Relaxed crystal structures

Rh2HfAl (I4/mmm), relaxed in r2SCAN:
{"group": "I4/mmm", "cell": {"a": 4.259, "c": 6.759}, "sites": [["Rh", "4d", 0, 0.5, 0.25], ["Hf", "2a", 0, 0, 0], ["Al", "2b", 0, 0, 0.5]]}

Rh2HfGa (I4/mmm), relaxed in r2SCAN:
{"group": "I4/mmm", "cell": {"a": 4.208, "c": 6.905}, "sites": [["Rh", "4d", 0, 0.5, 0.25], ["Hf", "2a", 0, 0, 0], ["Ga", "2b", 0, 0, 0.5]]}

HoRh2Sn (I4/mmm), relaxed in r2SCAN:
{"group": "I4/mmm", "cell": {"a": 4.476, "c": 7.084}, "sites": [["Ho", "2a", 0, 0, 0], ["Rh", "4d", 0, 0.5, 0.25], ["Sn", "2b", 0, 0, 0.5]]}
